Relaxed structures: Fm-3m LiCl(100) on P42/ncm AuBr(001)

5 cells of LiCl(100) on 4 of AuBr(001), with [031] along [100]; the film is strained by +4.1% and +4.1% in the plane and −2.4% along its normal. The learned potential PET-MAD placed the film on the substrate, for up to three pairs of terminations. DFT then relaxed up to 6 Å on each side of the interface, with the rest of the substrate held and the rest of the film rigid, and the same atoms of each slab alone.

The interface (24 Au, 24 Br, 40 Cl and 40 Li atoms), relaxed in r2SCAN+rVV10:
128
Lattice="8.3673 0 0 0 8.3673 0 0 0 50.4" pbc="T T F"
Br 0.002 2.089 6.623
Br 4.186 2.089 6.623
Br 0.002 6.273 6.623
Br 4.186 6.273 6.623
Au 1.048 1.041 8.616
Au 5.231 1.041 8.616
Au 3.141 3.131 8.618
Au 7.325 3.131 8.618
Au 1.048 5.225 8.616
Au 5.231 5.225 8.616
Au 3.141 7.314 8.618
Au 7.325 7.314 8.618
Br 2.095 4.176 10.602
Br 6.278 4.176 10.602
Br 2.095 8.36 10.602
Br 6.278 8.36 10.602
Br 0 2.092 12.905
Br 4.184 2.092 12.905
Br 0 6.276 12.905
Br 4.184 6.276 12.905
Au 3.138 1.046 14.891
Au 7.321 1.046 14.891
Au 1.046 3.138 14.891
Au 5.23 3.138 14.891
Au 3.138 5.23 14.891
Au 7.321 5.23 14.891
Au 1.046 7.321 14.891
Au 5.23 7.321 14.891
Br 2.092 0 16.877
Br 6.276 0 16.877
Br 2.092 4.184 16.877
Br 6.276 4.184 16.877
Br 4.198 2.076 19.169
Br 8.338 2.114 19.178
Br 4.215 6.234 19.163
Br 8.353 6.291 19.182
Au 1.047 1.04 21.128
Au 3.142 3.129 21.144
Au 1.044 5.22 21.148
Au 3.151 7.309 21.113
Au 5.239 1.047 21.171
Au 7.318 3.137 21.192
Au 5.24 5.218 21.183
Au 7.314 7.325 21.181
Br 2.094 4.167 23.131
Br 2.099 8.34 23.097
Br 6.301 4.211 23.19
Br 6.26 8.366 23.175
Cl 4.86 1.643 26.31
Cl 8.242 3.309 26.314
Cl 6.57 6.649 26.338
Cl 3.24 5.027 26.352
Cl 1.508 8.343 26.406
Li 7.434 0.877 26.489
Li 2.39 2.469 26.493
Li 5.696 4.167 26.487
Li 0.672 5.87 26.491
Li 4.093 7.492 26.494
Li 4.881 1.637 28.799
Li 8.224 3.334 28.802
Li 3.21 5 28.82
Li 6.558 6.664 28.802
Li 1.525 8.351 28.842
Cl 7.384 0.819 28.87
Cl 2.378 2.496 28.872
Cl 5.729 4.153 28.868
Cl 0.7 5.822 28.873
Cl 4.059 7.515 28.875
Li 7.396 0.815 31.331
Cl 4.886 1.652 31.331
Li 2.376 2.489 31.331
Cl 8.233 3.326 31.331
Li 5.722 4.162 31.331
Cl 3.212 4.999 31.331
Li 0.702 5.836 31.331
Cl 6.559 6.673 31.331
Li 4.049 7.509 31.331
Cl 1.539 8.346 31.331
Cl 7.396 0.815 33.811
Li 4.886 1.652 33.811
Cl 2.376 2.489 33.811
Li 8.233 3.326 33.811
Cl 5.722 4.162 33.811
Li 3.212 4.999 33.811
Cl 0.702 5.836 33.811
Li 6.559 6.673 33.811
Cl 4.049 7.509 33.811
Li 1.539 8.346 33.811
Li 7.396 0.815 36.291
Cl 4.886 1.652 36.291
Li 2.376 2.489 36.291
Cl 8.233 3.326 36.291
Li 5.722 4.162 36.291
Cl 3.212 4.999 36.291
Li 0.702 5.836 36.291
Cl 6.559 6.673 36.291
Li 4.049 7.509 36.291
Cl 1.539 8.346 36.291
Cl 7.396 0.815 38.771
Li 4.886 1.652 38.771
Cl 2.376 2.489 38.771
Li 8.233 3.326 38.771
Cl 5.722 4.162 38.771
Li 3.212 4.999 38.771
Cl 0.702 5.836 38.771
Li 6.559 6.673 38.771
Cl 4.049 7.509 38.771
Li 1.539 8.346 38.771
Cl 4.883 1.649 41.225
Cl 8.23 3.323 41.225
Cl 3.209 4.996 41.225
Cl 6.556 6.669 41.225
Cl 1.536 8.343 41.225
Li 7.411 0.824 41.285
Li 2.391 2.497 41.285
Li 5.738 4.171 41.285
Li 0.718 5.844 41.285
Li 4.064 7.518 41.285
Li 4.891 1.655 43.604
Li 8.238 3.329 43.604
Li 3.217 5.002 43.604
Li 6.564 6.676 43.604
Li 1.544 8.349 43.604
Cl 7.397 0.813 43.777
Cl 2.376 2.486 43.777
Cl 5.723 4.16 43.777
Cl 0.703 5.833 43.777
Cl 4.05 7.506 43.777

The strained slab of Fm-3m LiCl(100) alone (40 Cl and 40 Li atoms), relaxed in r2SCAN+rVV10:
80
Lattice="8.3673 0 0 0 8.3673 0 0 0 30.72" pbc="T T F"
Cl 4.885 1.649 6.634
Cl 8.231 3.322 6.634
Cl 3.211 4.996 6.634
Cl 6.558 6.669 6.634
Cl 1.538 8.343 6.634
Li 7.397 0.814 6.808
Li 2.376 2.488 6.808
Li 5.723 4.161 6.808
Li 0.703 5.835 6.808
Li 4.05 7.508 6.808
Li 4.887 1.651 9.127
Li 8.234 3.325 9.127
Li 3.213 4.998 9.127
Li 6.56 6.671 9.127
Li 1.54 8.345 9.127
Cl 7.396 0.814 9.187
Cl 2.375 2.487 9.187
Cl 5.722 4.161 9.187
Cl 0.702 5.834 9.187
Cl 4.049 7.508 9.187
Li 7.396 0.815 11.64
Cl 4.886 1.652 11.64
Li 2.376 2.489 11.64
Cl 8.233 3.326 11.64
Li 5.722 4.162 11.64
Cl 3.212 4.999 11.64
Li 0.702 5.836 11.64
Cl 6.559 6.673 11.64
Li 4.049 7.509 11.64
Cl 1.539 8.346 11.64
Cl 7.396 0.815 14.12
Li 4.886 1.652 14.12
Cl 2.376 2.489 14.12
Li 8.233 3.326 14.12
Cl 5.722 4.162 14.12
Li 3.212 4.999 14.12
Cl 0.702 5.836 14.12
Li 6.559 6.673 14.12
Cl 4.049 7.509 14.12
Li 1.539 8.346 14.12
Li 7.396 0.815 16.6
Cl 4.886 1.652 16.6
Li 2.376 2.489 16.6
Cl 8.233 3.326 16.6
Li 5.722 4.162 16.6
Cl 3.212 4.999 16.6
Li 0.702 5.836 16.6
Cl 6.559 6.673 16.6
Li 4.049 7.509 16.6
Cl 1.539 8.346 16.6
Cl 7.396 0.815 19.08
Li 4.886 1.652 19.08
Cl 2.376 2.489 19.08
Li 8.233 3.326 19.08
Cl 5.722 4.162 19.08
Li 3.212 4.999 19.08
Cl 0.702 5.836 19.08
Li 6.559 6.673 19.08
Cl 4.049 7.509 19.08
Li 1.539 8.346 19.08
Cl 4.883 1.649 21.534
Cl 8.23 3.323 21.534
Cl 3.209 4.996 21.534
Cl 6.556 6.669 21.534
Cl 1.536 8.343 21.534
Li 7.411 0.824 21.594
Li 2.391 2.497 21.594
Li 5.738 4.171 21.594
Li 0.718 5.844 21.594
Li 4.064 7.518 21.594
Li 4.891 1.655 23.912
Li 8.238 3.329 23.912
Li 3.217 5.002 23.912
Li 6.564 6.676 23.912
Li 1.544 8.349 23.912
Cl 7.397 0.813 24.086
Cl 2.376 2.486 24.086
Cl 5.723 4.16 24.086
Cl 0.703 5.833 24.086
Cl 4.05 7.506 24.086
